Relaxed structures from a DFT study of one Hf atom on free-standing pristine monolayer 1H-WSe2

They can include metastable forms and reference structures, such as a clean host or a free molecule. Learned potentials proposed many of the starting structures, and made any amorphous part.

A slab (54 Se and 27 W atoms), relaxed in r2SCAN+rVV10:
81
Lattice="14.8463 8.5715 0 -14.8463 8.5715 0 0 0 17" pbc="T T F"
Se 1.566 1.125 6.807
Se -3.302 3.803 6.833
Se 6.526 3.767 6.842
Se -0.037 3.91 6.816
Se 3.26 3.987 6.751
Se -8.125 6.563 6.75
Se 8.219 6.634 6.83
Se 11.508 6.643 6.826
Se -4.936 6.655 6.834
Se -1.679 6.705 6.828
Se 1.609 6.748 6.83
Se 4.934 6.703 6.834
Se -6.683 9.502 6.842
Se -3.354 9.535 6.83
Se 3.28 9.544 6.833
Se 6.606 9.499 6.828
Se 9.898 9.488 6.829
Se 13.184 9.51 6.845
Se -0.043 9.561 6.829
Se 5.006 12.318 6.816
Se 8.287 12.325 6.83
Se -5.005 12.362 6.84
Se -1.701 12.378 6.826
Se 1.62 12.396 6.845
Se 3.395 15.099 6.807
Se -10.103 9.419 6.923
Se -0.003 15.249 6.878
W -0.091 2.041 8.5
W 3.159 2.247 8.5
W -4.94 4.744 8.5
W 8.185 4.734 8.5
W -1.676 4.807 8.5
W 4.903 4.801 8.5
W 1.624 4.855 8.5
W -9.683 7.345 8.5
W -6.599 7.58 8.5
W -3.32 7.637 8.5
W 6.592 7.612 8.5
W 9.866 7.587 8.5
W -0.043 7.671 8.5
W 3.277 7.655 8.5
W -12.088 8.272 8.5
W -8.357 10.426 8.5
W 4.963 10.45 8.5
W 8.26 10.433 8.5
W -5.016 10.456 8.5
W -1.705 10.485 8.5
W 1.619 10.489 8.5
W 11.532 10.463 8.5
W 3.36 13.206 8.5
W -3.343 13.321 8.5
W -0.062 13.326 8.5
W 6.655 13.284 8.5
W -1.698 16.16 8.5
Se -10.103 9.419 10.077
Se -0.003 15.249 10.122
Se 1.566 1.125 10.193
Se -3.302 3.803 10.168
Se 6.526 3.767 10.158
Se -0.037 3.91 10.184
Se 3.26 3.987 10.25
Se -8.125 6.563 10.25
Se 8.219 6.634 10.17
Se 11.508 6.643 10.175
Se -4.936 6.655 10.166
Se -1.679 6.705 10.172
Se 1.609 6.748 10.17
Se 4.934 6.703 10.166
Se -6.683 9.502 10.158
Se -3.354 9.535 10.17
Se 3.28 9.544 10.167
Se 6.606 9.499 10.172
Se 9.898 9.488 10.171
Se 13.184 9.51 10.155
Se -0.043 9.561 10.171
Se 5.006 12.318 10.184
Se 8.287 12.325 10.17
Se -5.005 12.362 10.161
Se -1.701 12.378 10.175
Se 1.62 12.396 10.155
Se 3.395 15.099 10.193
